Relaxed structures: P63/mmc PtSb(10-10) on Fm-3m LiH(100)

2 cells of PtSb(10-10) on 6 of LiH(100), with [0001] along [011]; the film is strained by +2.2% and +1.8% in the plane and −2.1% along its normal. The learned potential PET-MAD placed the film on the substrate, for up to three pairs of terminations. DFT then relaxed up to 6 Å on each side of the interface, with the rest of the substrate held and the rest of the film rigid, and the same atoms of each slab alone.

The interface (54 H, 54 Li, 16 Pt and 16 Sb atoms), relaxed in r2SCAN+rVV10:
140
Lattice="5.6441 0 0 0 8.4661 0 0 0 44.8" pbc="T T F"
H 1.411 1.412 6.764
H 4.234 1.412 6.764
Li 2.821 2.821 6.827
Li 5.643 2.821 6.827
H 1.411 4.234 6.764
H 4.234 4.234 6.764
Li 2.821 5.643 6.827
Li 5.643 5.643 6.827
H 1.411 7.056 6.764
H 4.234 7.056 6.764
Li 2.821 8.465 6.827
Li 5.643 8.465 6.827
Li 1.409 1.412 8.747
Li 4.231 1.412 8.747
Li 1.409 4.234 8.747
Li 4.231 4.234 8.747
Li 1.409 7.056 8.747
Li 4.231 7.056 8.747
H 0.001 0.001 8.751
H 2.823 0.001 8.751
H 0.001 2.823 8.751
H 2.823 2.823 8.751
H 0.001 5.645 8.751
H 2.823 5.645 8.751
Li 0 0 10.729
Li 2.822 0 10.729
H 1.411 1.411 10.729
H 4.233 1.411 10.729
Li 0 2.822 10.729
Li 2.822 2.822 10.729
H 1.411 4.233 10.729
H 4.233 4.233 10.729
Li 0 5.644 10.729
Li 2.822 5.644 10.729
H 1.411 7.055 10.729
H 4.233 7.055 10.729
H 0 0 12.725
H 2.822 0 12.725
Li 1.411 1.411 12.725
Li 4.233 1.411 12.725
H 0 2.822 12.725
H 2.822 2.822 12.725
Li 1.411 4.233 12.725
Li 4.233 4.233 12.725
H 0 5.644 12.725
H 2.822 5.644 12.725
Li 1.411 7.055 12.725
Li 4.233 7.055 12.725
Li 0 0 14.72
Li 2.822 0 14.72
H 1.411 1.411 14.72
H 4.233 1.411 14.72
Li 0 2.822 14.72
Li 2.822 2.822 14.72
H 1.411 4.233 14.72
H 4.233 4.233 14.72
Li 0 5.644 14.72
Li 2.822 5.644 14.72
H 1.411 7.055 14.72
H 4.233 7.055 14.72
H 0 0 16.715
H 2.822 0 16.715
Li 1.411 1.411 16.715
Li 4.233 1.411 16.715
H 0 2.822 16.715
H 2.822 2.822 16.715
Li 1.411 4.233 16.715
Li 4.233 4.233 16.715
H 0 5.644 16.715
H 2.822 5.644 16.715
Li 1.411 7.055 16.715
Li 4.233 7.055 16.715
Li 0.002 0 18.703
Li 2.823 0 18.705
H 1.412 1.411 18.695
H 4.235 1.41 18.696
Li 0.001 2.821 18.703
Li 2.823 2.822 18.703
H 1.411 4.233 18.693
H 4.235 4.234 18.694
Li 0.001 5.645 18.703
Li 2.823 5.645 18.704
H 1.412 7.056 18.695
H 4.235 7.056 18.696
H 0.005 0.001 20.686
H 2.824 0 20.685
Li 1.406 1.408 20.694
Li 4.244 1.408 20.691
H 0.003 2.822 20.681
H 2.825 2.822 20.67
Li 1.403 4.234 20.684
Li 4.244 4.234 20.686
H 0.002 5.646 20.681
H 2.824 5.646 20.671
Li 1.405 7.059 20.694
Li 4.244 7.059 20.691
Li 2.817 2.838 22.606
H 1.414 4.234 22.644
Li 2.817 5.63 22.607
Li 0.01 0.001 22.711
Li 2.819 0.001 22.653
H 1.416 1.414 22.67
H 4.242 1.408 22.661
Li 0.007 2.837 22.684
H 4.231 4.234 22.654
Li 0.006 5.63 22.685
H 1.416 7.053 22.671
H 4.242 7.059 22.661
Sb 3.1 2.131 25.493
Sb 3.1 6.353 25.493
Pt 1.7 0.009 26.607
Pt 4.502 0.009 26.61
Pt 1.698 4.242 26.637
Pt 4.505 4.242 26.637
Sb 0.278 2.118 27.583
Sb 0.278 6.366 27.583
Sb 3.097 0.009 28.944
Sb 3.098 4.242 28.953
Pt 1.675 2.122 30.02
Pt 4.521 2.122 30.02
Pt 1.675 6.363 30.021
Pt 4.521 6.364 30.02
Sb 0.278 0.009 31.177
Sb 0.278 4.242 31.177
Sb 3.1 2.126 32.405
Sb 3.1 6.359 32.405
Pt 1.693 0.01 33.539
Pt 4.503 0.008 33.54
Pt 1.693 4.243 33.539
Pt 4.503 4.241 33.54
Sb 0.276 2.124 34.646
Sb 0.276 6.357 34.646
Sb 3.101 0.005 35.976
Sb 3.101 4.239 35.976
Pt 1.673 2.123 36.941
Pt 4.524 2.118 36.945
Pt 1.673 6.356 36.941
Pt 4.524 6.351 36.945
Sb 0.28 0.007 38.11
Sb 0.28 4.24 38.11

The strained slab of P63/mmc PtSb(10-10) alone (16 Pt and 16 Sb atoms), relaxed in r2SCAN+rVV10:
32
Lattice="5.6441 0 0 0 8.4661 0 0 0 25.92" pbc="T T F"
Sb 3.101 2.126 6.64
Sb 3.101 6.359 6.64
Pt 1.702 0.009 7.797
Pt 4.5 0.01 7.796
Pt 1.702 4.242 7.797
Pt 4.5 4.243 7.796
Sb 0.279 2.126 8.75
Sb 0.279 6.359 8.75
Sb 3.101 0.011 10.122
Sb 3.101 4.244 10.123
Pt 1.678 2.128 11.194
Pt 4.524 2.128 11.195
Pt 1.678 6.361 11.194
Pt 4.524 6.361 11.194
Sb 0.279 0.012 12.348
Sb 0.279 4.245 12.348
Sb 3.102 2.129 13.575
Sb 3.102 6.362 13.575
Pt 1.695 0.012 14.709
Pt 4.505 0.011 14.711
Pt 1.695 4.245 14.709
Pt 4.505 4.244 14.711
Sb 0.278 2.127 15.817
Sb 0.278 6.36 15.817
Sb 3.103 0.008 17.146
Sb 3.103 4.241 17.146
Pt 1.674 2.125 18.111
Pt 4.526 2.12 18.115
Pt 1.674 6.358 18.111
Pt 4.526 6.353 18.115
Sb 0.281 0.009 19.28
Sb 0.281 4.242 19.28
